Relaxed structures: I4/mmm ZrH2(101) on I-42m Cu2CdSiTe4(103)

14 cells of ZrH2(101) on 2 of Cu2CdSiTe4(103), with [10-1] along [3-1-1]; the film is strained by +0.8% and −4.8% in the plane and +1.9% along its normal. The learned potential PET-MAD placed the film on the substrate, for up to three pairs of terminations. DFT then relaxed up to 6 Å on each side of the interface, with the rest of the substrate held and the rest of the film rigid, and the same atoms of each slab alone.

The interface (14 Cd, 28 Cu, 112 H, 14 Si, 56 Te and 56 Zr atoms), relaxed in r2SCAN+rVV10:
280
Lattice="3.0596 10.9083 0 -12.2386 0 0 0 0 48" pbc="T T F"
Te -4.255 9.745 7.167
Te 1.864 9.745 7.167
Te -10.162 5.225 7.577
Te -4.043 5.225 7.577
Cu -9.074 0.31 7.962
Cu -2.955 0.31 7.962
Cd -5.508 7.434 8.297
Cd 0.612 7.434 8.297
Te -11.035 1.507 8.743
Te -4.915 1.507 8.743
Cu -5.637 4.099 9.04
Cu 0.483 4.099 9.04
Si -9.108 10.191 9.296
Si -2.989 10.191 9.296
Cu -9.462 5.985 9.913
Cu -3.343 5.985 9.913
Te -7.804 8.062 9.859
Te -1.684 8.062 9.859
Te -7.613 4.168 10.549
Te -1.494 4.168 10.549
Cd -9.176 1.815 10.894
Cd -3.056 1.815 10.894
Te -4.464 10.467 11.376
Te 1.655 10.467 11.376
Cu -6.14 8.546 11.741
Cu -0.02 8.546 11.741
Te -4.71 6.438 12.04
Te 1.41 6.438 12.04
Si -6.119 4.405 12.591
Si 0 4.405 12.591
Te -10.834 2.363 13.171
Te -4.714 2.363 13.171
Cu -6.119 0.238 13.417
Cu 0 0.238 13.417
Te -7.524 9.231 13.799
Te -1.405 9.231 13.799
Cd -9.179 6.979 14.244
Cd -3.06 6.979 14.244
Te -7.524 4.727 14.689
Te -1.405 4.727 14.689
Cu -9.179 2.813 15.07
Cu -3.06 2.813 15.07
Te -7.774 0.688 15.317
Te -1.655 0.688 15.317
Si -6.119 9.554 15.897
Si 0 9.554 15.897
Te -4.714 7.512 16.477
Te 1.405 7.512 16.477
Cu -6.119 5.387 16.724
Cu 0 5.387 16.724
Te -10.584 3.472 17.105
Te -4.465 3.472 17.105
Cd -6.119 1.22 17.55
Cd 0 1.22 17.55
Te -7.524 9.876 17.995
Te -1.405 9.876 17.995
Cu -9.179 7.962 18.377
Cu -3.06 7.962 18.377
Te -7.774 5.837 18.624
Te -1.655 5.837 18.624
Si -9.179 3.795 19.203
Si -3.06 3.795 19.203
Te -7.774 1.753 19.783
Te -1.655 1.753 19.783
Cu -6.119 10.536 20.03
Cu 0 10.536 20.03
Te -4.465 8.621 20.412
Te 1.655 8.621 20.412
Cd -6.119 6.369 20.857
Cd 0 6.369 20.857
Te -10.584 4.117 21.302
Te -4.465 4.117 21.302
Cu -6.119 2.202 21.683
Cu 0 2.202 21.683
Te -10.834 0.077 21.93
Te -4.714 0.077 21.93
Si -9.179 8.944 22.51
Si -3.06 8.944 22.51
Te -7.774 6.902 23.09
Te -1.655 6.902 23.09
Cu -9.179 4.777 23.336
Cu -3.06 4.777 23.336
Te -7.524 2.862 23.718
Te -1.405 2.862 23.718
Cd -9.227 0.658 24.208
Cd -3.296 0.789 24.332
Te 1.516 9.38 24.524
Te -4.473 9.34 24.598
Cu 0.042 7.341 24.976
Cu -6.084 7.383 24.969
Te -4.629 5.282 25.211
Te 1.406 5.171 25.293
Si -0.03 3.113 25.847
Si -6.312 3.471 25.909
Cu -9.262 10.022 26.503
Te -10.79 1.156 26.554
Cd -8.275 5.121 26.633
Cu -3.06 10.072 26.62
Te -4.826 1.385 26.723
Te -7.799 7.95 26.801
Te -1.492 8.056 26.901
Cd -2.805 5.627 27.395
Te -1.284 3.367 28.087
Te -4.862 10.32 28.472
Te 1.517 10.191 28.668
Cu -3.035 1.532 28.764
Si -6.502 8.479 28.913
Te -5.304 6.145 28.974
Cu -9.994 1.331 29.122
Te -8.213 3.567 29.067
Te 1.232 6.189 29.059
Si -0.286 8.38 29.13
H -3.467 1.636 30.452
H -1.969 7.064 30.646
H -0.216 0.912 30.679
H -8.487 8.68 30.715
H -2.717 10.209 30.696
H -6.621 2.349 30.826
H -1.091 3.984 30.807
H -4.214 4.65 30.769
H -7.635 5.698 30.778
H -9.095 0.12 30.938
H -10.094 3.265 30.922
H -5.07 7.959 30.971
H 0.397 9.453 31.095
Zr -6.176 4.278 31.246
Zr 1.902 8.199 31.338
Zr -2.053 0.38 31.425
Zr -8.598 1.963 31.423
Zr 0.356 2.678 31.414
Zr -9.463 5.102 31.368
Zr -0.523 5.822 31.441
Zr -7.002 7.486 31.408
Zr -7.915 10.551 31.378
Zr -5.255 1.106 31.508
Zr -2.9 3.399 31.506
Zr -3.747 6.529 31.466
Zr -1.414 8.874 31.52
Zr -4.577 9.779 31.478
H 1.377 6.383 31.875
H -8.858 6.95 32.147
H -7.133 0.708 32.214
H -10.43 1.438 32.231
H -1.459 2.165 32.213
H -4.794 2.995 32.174
H -7.998 3.82 32.178
H 0.904 4.505 32.183
H -2.331 5.261 32.227
H -5.63 6.077 32.196
H 0.037 7.674 32.229
H -3.259 8.396 32.234
H -6.474 9.292 32.217
H 2.472 10.012 32.167
H -0.8 10.74 32.237
H -1.913 0.402 33.547
H -5.189 1.198 33.547
H -8.464 2 33.543
H 0.493 2.742 33.512
H -6.077 4.33 33.455
H -9.35 5.123 33.507
H -0.351 5.868 33.537
H -6.929 7.453 33.543
H 2.01 8.202 33.49
H -7.81 10.555 33.492
H -2.792 3.51 33.556
H -3.665 6.634 33.569
H -1.243 8.984 33.631
H -4.529 9.779 33.594
Zr -7.051 0.71 34.323
Zr -10.311 1.472 34.304
Zr -1.349 2.231 34.315
Zr -4.661 3.052 34.303
Zr -7.911 3.852 34.262
Zr 1.061 4.572 34.305
Zr -2.23 5.359 34.312
Zr -5.524 6.148 34.291
Zr -8.78 6.955 34.281
Zr 0.183 7.71 34.325
Zr -3.114 8.478 34.337
Zr -6.383 9.279 34.305
Zr 2.588 10.031 34.276
Zr -0.693 10.829 34.332
H -6.489 2.56 35.046
H 1.633 6.426 35.036
H -8.876 0.21 35.063
H 0.097 0.967 35.056
H -3.199 1.776 35.058
H -9.728 3.321 35.056
H -0.779 4.086 35.053
H -4.07 4.879 35.053
H -7.35 5.672 35.054
H -1.658 7.201 35.067
H -4.954 7.99 35.06
H -8.211 8.781 35.059
H 0.757 9.555 35.054
H -2.544 10.336 35.061
H -3.558 0.002 36.418
H -6.836 0.781 36.418
H -10.114 1.56 36.418
H -1.153 2.339 36.418
H -4.432 3.118 36.418
H -7.71 3.897 36.418
H 1.251 4.677 36.418
H -2.028 5.456 36.418
H -5.306 6.235 36.418
H -8.584 7.014 36.418
H 0.376 7.793 36.418
H -2.902 8.572 36.418
H -6.18 9.352 36.418
H 2.78 10.131 36.418
Zr -8.686 0.292 37.146
Zr 0.275 1.071 37.146
Zr -3.004 1.85 37.146
Zr -6.282 2.629 37.146
Zr -9.56 3.409 37.146
Zr -0.6 4.188 37.146
Zr -3.878 4.967 37.146
Zr -7.156 5.746 37.146
Zr 1.804 6.525 37.146
Zr -1.474 7.304 37.146
Zr -4.752 8.084 37.146
Zr -8.03 8.863 37.146
Zr 0.93 9.642 37.146
Zr -2.348 10.421 37.146
H -1.556 0.584 37.947
H -4.834 1.363 37.947
H -8.112 2.142 37.947
H -11.39 2.921 37.947
H -2.43 3.701 37.947
H -5.708 4.48 37.947
H -8.986 5.259 37.947
H -0.026 6.038 37.947
H -3.304 6.817 37.947
H -6.582 7.597 37.947
H -9.86 8.376 37.947
H -0.9 9.155 37.947
H -4.178 9.934 37.947
H -7.456 10.713 37.947
H -8.43 0.422 39.285
H -11.708 1.201 39.285
H -2.748 1.98 39.285
H -6.026 2.76 39.285
H -9.304 3.539 39.285
H -0.344 4.318 39.285
H -3.622 5.097 39.285
H -6.9 5.876 39.285
H -10.178 6.655 39.285
H -1.218 7.435 39.285
H -4.496 8.214 39.285
H -7.774 8.993 39.285
H 1.186 9.772 39.285
H -2.092 10.551 39.285
Zr -1.303 0.709 39.989
Zr -4.581 1.488 39.989
Zr -7.859 2.267 39.989
Zr -11.137 3.046 39.989
Zr -2.177 3.825 39.989
Zr -5.455 4.604 39.989
Zr -8.733 5.383 39.989
Zr 0.227 6.163 39.989
Zr -3.051 6.942 39.989
Zr -6.329 7.721 39.989
Zr -9.608 8.5 39.989
Zr -0.647 9.279 39.989
Zr -3.925 10.059 39.989
Zr -7.204 10.838 39.989
H -3.17 0.204 40.875
H -6.448 0.983 40.875
H -9.726 1.762 40.875
H -0.766 2.542 40.875
H -4.044 3.321 40.875
H -7.322 4.1 40.875
H -10.6 4.879 40.875
H -1.64 5.658 40.875
H -4.918 6.437 40.875
H -8.196 7.216 40.875
H 0.764 7.996 40.875
H -2.514 8.775 40.875
H -5.792 9.554 40.875
H -9.071 10.333 40.875

The strained slab of I4/mmm ZrH2(101) alone (112 H and 56 Zr atoms), relaxed in r2SCAN+rVV10:
168
Lattice="3.0596 10.9083 0 -12.2386 0 0 0 0 24" pbc="T T F"
H -9.259 0.009 6.84
H -0.298 0.788 6.84
H -3.577 1.567 6.84
H -6.855 2.346 6.84
H -10.133 3.126 6.84
H -1.173 3.905 6.84
H -4.451 4.684 6.84
H -7.729 5.463 6.84
H 1.231 6.242 6.84
H -2.047 7.021 6.84
H -5.325 7.801 6.84
H -8.603 8.58 6.84
H 0.357 9.359 6.84
H -2.921 10.138 6.84
Zr -2.164 0.278 7.732
Zr -5.443 1.057 7.732
Zr -8.721 1.837 7.732
Zr 0.24 2.616 7.732
Zr -3.039 3.395 7.732
Zr -6.317 4.174 7.732
Zr -9.595 4.953 7.732
Zr -0.635 5.732 7.732
Zr -3.913 6.511 7.732
Zr -7.191 7.291 7.732
Zr 1.77 8.07 7.732
Zr -1.509 8.849 7.732
Zr -4.787 9.628 7.732
Zr -8.065 10.407 7.732
H -7.281 0.564 8.437
H -10.559 1.343 8.437
H -1.598 2.122 8.437
H -4.877 2.901 8.437
H -8.155 3.68 8.437
H 0.806 4.459 8.437
H -2.473 5.239 8.437
H -5.751 6.018 8.437
H -9.029 6.797 8.437
H -0.069 7.576 8.437
H -3.347 8.355 8.437
H -6.625 9.134 8.437
H 2.336 9.914 8.437
H -0.943 10.693 8.437
H -1.983 0.364 9.767
H -5.261 1.143 9.767
H -8.539 1.923 9.767
H 0.421 2.702 9.767
H -2.857 3.481 9.767
H -6.135 4.26 9.767
H -9.414 5.039 9.767
H -0.453 5.818 9.767
H -3.731 6.598 9.767
H -7.009 7.377 9.767
H 1.951 8.156 9.767
H -1.327 8.935 9.767
H -4.605 9.714 9.767
H -7.884 10.493 9.767
Zr -7.091 0.653 10.574
Zr -10.369 1.432 10.574
Zr -1.409 2.211 10.574
Zr -4.687 2.991 10.574
Zr -7.965 3.77 10.574
Zr 0.995 4.549 10.574
Zr -2.283 5.328 10.574
Zr -5.561 6.107 10.574
Zr -8.84 6.886 10.574
Zr 0.121 7.666 10.574
Zr -3.158 8.445 10.574
Zr -6.436 9.224 10.574
Zr 2.525 10.003 10.574
Zr -0.753 10.782 10.574
H -8.923 0.162 11.311
H 0.037 0.941 11.311
H -3.241 1.72 11.311
H -6.519 2.5 11.311
H -9.798 3.279 11.311
H -0.837 4.058 11.311
H -4.115 4.837 11.311
H -7.394 5.616 11.311
H 1.567 6.396 11.311
H -1.711 7.175 11.311
H -4.99 7.954 11.311
H -8.268 8.733 11.311
H 0.693 9.512 11.311
H -2.586 10.291 11.311
H -6.84 0.77 12.663
H -10.118 1.549 12.663
H -1.158 2.328 12.663
H -4.436 3.108 12.663
H -7.714 3.887 12.663
H 1.246 4.666 12.663
H -2.032 5.445 12.663
H -5.31 6.224 12.663
H -8.588 7.003 12.663
H 0.372 7.782 12.663
H -2.906 8.562 12.663
H -6.184 9.341 12.663
H 2.776 10.12 12.663
H -0.502 10.899 12.663
Zr -8.69 0.281 13.392
Zr 0.27 1.06 13.392
Zr -3.008 1.839 13.392
Zr -6.286 2.619 13.392
Zr -9.564 3.398 13.392
Zr -0.604 4.177 13.392
Zr -3.882 4.956 13.392
Zr -7.16 5.735 13.392
Zr 1.8 6.514 13.392
Zr -1.478 7.294 13.392
Zr -4.756 8.073 13.392
Zr -8.034 8.852 13.392
Zr 0.926 9.631 13.392
Zr -2.352 10.41 13.392
H -1.56 0.573 14.192
H -4.838 1.352 14.192
H -8.116 2.131 14.192
H -11.395 2.911 14.192
H -2.434 3.69 14.192
H -5.712 4.469 14.192
H -8.991 5.248 14.192
H -0.03 6.027 14.192
H -3.308 6.806 14.192
H -6.586 7.586 14.192
H -9.865 8.365 14.192
H -0.904 9.144 14.192
H -4.182 9.923 14.192
H -7.461 10.702 14.192
H -8.434 0.411 15.53
H -11.713 1.19 15.53
H -2.752 1.97 15.53
H -6.03 2.749 15.53
H -9.309 3.528 15.53
H -0.348 4.307 15.53
H -3.626 5.086 15.53
H -6.904 5.865 15.53
H -10.183 6.645 15.53
H -1.222 7.424 15.53
H -4.5 8.203 15.53
H -7.779 8.982 15.53
H 1.182 9.761 15.53
H -2.096 10.54 15.53
Zr -1.307 0.698 16.234
Zr -4.585 1.477 16.234
Zr -7.864 2.256 16.234
Zr -11.142 3.035 16.234
Zr -2.181 3.814 16.234
Zr -5.46 4.593 16.234
Zr -8.738 5.373 16.234
Zr 0.223 6.152 16.234
Zr -3.056 6.931 16.234
Zr -6.334 7.71 16.234
Zr -9.612 8.489 16.234
Zr -0.652 9.268 16.234
Zr -3.93 10.048 16.234
Zr -7.208 10.827 16.234
H -3.174 0.193 17.12
H -6.452 0.972 17.12
H -9.731 1.751 17.12
H -0.77 2.531 17.12
H -4.048 3.31 17.12
H -7.327 4.089 17.12
H -10.605 4.868 17.12
H -1.644 5.647 17.12
H -4.923 6.426 17.12
H -8.201 7.206 17.12
H 0.76 7.985 17.12
H -2.519 8.764 17.12
H -5.797 9.543 17.12
H -9.075 10.322 17.12

The interface (14 Cd, 28 Cu, 112 H, 14 Si, 56 Te and 56 Zr atoms), relaxed in r2SCAN+rVV10:
280
Lattice="3.0596 10.9083 0 -12.2386 0 0 0 0 48" pbc="T T F"
Te -10.913 1.288 7.096
Te -4.794 1.288 7.096
Te -7.666 8.078 7.893
Te -1.546 8.078 7.893
Si -8.716 10.256 8.216
Si -2.596 10.256 8.216
Te -7.35 4.119 8.723
Te -1.23 4.119 8.723
Cu -8.761 6.166 9.108
Cu -2.642 6.166 9.108
Cd -9.113 1.987 9.187
Cd -2.994 1.987 9.187
Te -4.55 10.469 9.728
Te 1.569 10.469 9.728
Cu -6.269 8.532 10.007
Cu -0.149 8.532 10.007
Te -4.766 6.479 10.372
Te 1.353 6.479 10.372
Si -6.117 4.386 10.894
Si 0.002 4.386 10.894
Te -10.809 2.363 11.461
Te -4.689 2.363 11.461
Cu -6.13 0.261 11.716
Cu -0.011 0.261 11.716
Te -7.55 9.24 12.122
Te -1.43 9.24 12.122
Cd -9.179 6.979 12.554
Cd -3.06 6.979 12.554
Te -7.524 4.727 12.999
Te -1.405 4.727 12.999
Cu -9.179 2.813 13.38
Cu -3.06 2.813 13.38
Te -7.774 0.688 13.627
Te -1.655 0.688 13.627
Si -6.119 9.554 14.207
Si 0 9.554 14.207
Te -4.714 7.512 14.787
Te 1.405 7.512 14.787
Cu -6.119 5.387 15.034
Cu 0 5.387 15.034
Te -10.584 3.472 15.415
Te -4.465 3.472 15.415
Cd -6.119 1.22 15.86
Cd 0 1.22 15.86
Te -7.524 9.876 16.305
Te -1.405 9.876 16.305
Cu -9.179 7.962 16.687
Cu -3.06 7.962 16.687
Te -7.774 5.837 16.934
Te -1.655 5.837 16.934
Si -9.179 3.795 17.514
Si -3.06 3.795 17.514
Te -7.774 1.753 18.093
Te -1.655 1.753 18.093
Cu -6.119 10.536 18.34
Cu 0 10.536 18.34
Te -4.465 8.621 18.722
Te 1.655 8.621 18.722
Cd -6.119 6.369 19.167
Cd 0 6.369 19.167
Te -10.584 4.117 19.611
Te -4.465 4.117 19.611
Cu -6.119 2.202 19.993
Cu 0 2.202 19.993
Te -10.834 0.077 20.24
Te -4.714 0.077 20.24
Si -9.179 8.944 20.82
Si -3.06 8.944 20.82
Te -7.774 6.902 21.399
Te -1.655 6.902 21.399
Cu -9.179 4.777 21.646
Cu -3.06 4.777 21.646
Te -7.524 2.862 22.028
Te -1.405 2.862 22.028
Cd -9.179 0.61 22.473
Cd -3.06 0.61 22.473
Te -4.465 9.266 22.918
Te 1.655 9.266 22.918
Cu -6.119 7.351 23.3
Cu 0 7.351 23.3
Te -4.714 5.227 23.547
Te 1.405 5.227 23.547
Si -6.119 3.185 24.126
Si 0 3.185 24.126
Te -10.749 1.226 24.707
Te -4.667 1.158 24.73
Cu -9.002 9.965 24.782
Cu -2.986 9.947 24.881
Te -7.574 7.901 25.255
Te -1.394 8.024 25.275
Cd -2.893 5.641 25.645
Cd -9.198 5.623 25.813
Cu -2.646 1.432 26.21
Te -7.365 3.574 26.313
Te -1.231 3.511 26.361
Cu -9.166 1.794 26.63
Te -4.815 10.442 26.58
Te 1.768 10.302 26.841
Si -6.03 8.326 27.219
Si 0.132 8.417 27.277
Te 1.181 6.156 27.925
Te -4.436 6.44 27.912
Cd -1.941 1.391 28.976
Te -10.093 2.183 29.048
Te -1.245 9.654 29.039
Te -7.745 8.508 29.056
Cd -7.293 0.095 29.223
Te -5.098 2.494 29.154
Cu 0.524 4.108 29.471
Cu -5.851 5.055 29.48
Cu -9.123 6.366 29.522
Cu -3.204 7.912 29.566
H -1.319 3.488 30.64
H -7.812 4.872 30.677
H -2.12 6.561 30.744
H -0.413 0.124 30.8
H -5.443 7.363 30.917
H 1.03 5.702 30.967
H -6.378 10.385 30.993
H -3.669 0.992 31.099
H -7.054 1.889 31.116
H 0.323 8.671 31.058
H -4.519 4.265 31.153
H -3.023 9.675 31.24
H -8.79 8.013 31.293
Zr 0.065 2.096 31.404
Zr -3.138 2.889 31.506
Zr -9.702 4.417 31.49
Zr -4.01 6.112 31.537
Zr -7.285 6.708 31.499
Zr -8.884 1.306 31.625
Zr -0.8 5.182 31.642
Zr 0.769 10.565 31.562
Zr -5.575 0.633 31.651
H -10.317 2.601 31.747
Zr -6.414 3.697 31.675
Zr -1.595 8.349 31.672
Zr -4.895 9.154 31.664
Zr -8.225 9.842 31.707
Zr 1.647 7.421 31.78
H -10.775 0.802 32.33
H -1.721 1.566 32.309
H -2.655 4.728 32.333
H -7.415 0.086 32.437
H -4.95 2.427 32.426
H -8.281 3.173 32.355
H 0.63 3.92 32.362
H -5.834 5.541 32.408
H -9.094 6.161 32.423
H -0.24 7.002 32.438
H -3.454 7.87 32.442
H -6.756 8.558 32.377
H 2.176 9.335 32.425
H -1.065 10.194 32.417
H 0.231 2.133 33.625
H -5.443 0.595 33.742
H -8.754 1.374 33.739
H -3.048 2.919 33.655
H -9.612 4.434 33.663
H -0.664 5.239 33.709
H -3.921 6.05 33.672
H -7.198 6.81 33.678
H -4.794 9.175 33.738
H 0.882 10.703 33.687
H -6.317 3.717 33.756
H 1.765 7.554 33.8
H -1.52 8.376 33.779
H -8.097 9.917 33.759
Zr -1.619 1.64 34.425
Zr 0.772 3.962 34.449
Zr -7.306 0.105 34.503
Zr -10.605 0.862 34.468
Zr -4.88 2.426 34.483
Zr -8.192 3.191 34.484
Zr -2.514 4.741 34.455
Zr -5.764 5.556 34.466
Zr -9.027 6.265 34.477
Zr -0.108 7.065 34.52
Zr -3.378 7.882 34.49
Zr -6.653 8.644 34.482
Zr 2.295 9.426 34.501
Zr -0.955 10.216 34.484
H -0.198 0.368 35.223
H -3.436 1.151 35.222
H -6.721 1.941 35.24
H -10.027 2.699 35.209
H -1.061 3.474 35.212
H -4.334 4.272 35.224
H -7.587 5.025 35.232
H 1.359 5.795 35.233
H -1.954 6.584 35.23
H -5.208 7.384 35.23
H -8.491 8.134 35.226
H 0.465 8.921 35.241
H -2.798 9.723 35.233
H -6.088 10.497 35.233
H -7.114 0.158 36.591
H -10.392 0.937 36.591
H -1.431 1.716 36.591
H -4.71 2.495 36.591
H -7.988 3.274 36.591
H 0.973 4.053 36.591
H -2.305 4.833 36.591
H -5.584 5.612 36.591
H -8.862 6.391 36.591
H 0.099 7.17 36.591
H -3.18 7.949 36.591
H -6.458 8.729 36.591
H 2.503 9.508 36.591
H -0.776 10.287 36.591
Zr -0.003 0.448 37.319
Zr -3.281 1.227 37.319
Zr -6.56 2.006 37.319
Zr -9.838 2.785 37.319
Zr -0.877 3.564 37.319
Zr -4.156 4.344 37.319
Zr -7.434 5.123 37.319
Zr 1.527 5.902 37.319
Zr -1.752 6.681 37.319
Zr -5.03 7.46 37.319
Zr -8.308 8.239 37.319
Zr 0.652 9.019 37.319
Zr -2.626 9.798 37.319
Zr -5.904 10.577 37.319
H -5.112 0.74 38.12
H -8.39 1.519 38.12
H 0.571 2.298 38.12
H -2.708 3.078 38.12
H -5.986 3.857 38.12
H -9.264 4.636 38.12
H -0.304 5.415 38.12
H -3.582 6.194 38.12
H -6.86 6.973 38.12
H 2.1 7.753 38.12
H -1.178 8.532 38.12
H -4.456 9.311 38.12
H -7.734 10.09 38.12
H 1.226 10.869 38.12
H -11.986 0.578 39.457
H -3.026 1.357 39.457
H -6.304 2.136 39.457
H -9.582 2.916 39.457
H -0.622 3.695 39.457
H -3.9 4.474 39.457
H -7.178 5.253 39.457
H -10.456 6.032 39.457
H -1.496 6.812 39.457
H -4.774 7.591 39.457
H -8.052 8.37 39.457
H 0.908 9.149 39.457
H -2.37 9.928 39.457
H -5.648 10.707 39.457
Zr -1.581 0.085 40.162
Zr -4.859 0.865 40.162
Zr -8.137 1.644 40.162
Zr -11.415 2.423 40.162
Zr -2.455 3.202 40.162
Zr -5.733 3.981 40.162
Zr -9.011 4.76 40.162
Zr -0.051 5.54 40.162
Zr -3.329 6.319 40.162
Zr -6.607 7.098 40.162
Zr -9.885 7.877 40.162
Zr -0.925 8.656 40.162
Zr -4.203 9.435 40.162
Zr -7.481 10.214 40.162
H -6.726 0.36 41.048
H -10.004 1.139 41.048
H -1.044 1.918 41.048
H -4.322 2.697 41.048
H -7.6 3.477 41.048
H -10.878 4.256 41.048
H -1.918 5.035 41.048
H -5.196 5.814 41.048
H -8.474 6.593 41.048
H 0.486 7.373 41.048
H -2.792 8.152 41.048
H -6.07 8.931 41.048
H -9.348 9.71 41.048
H -0.388 10.489 41.048
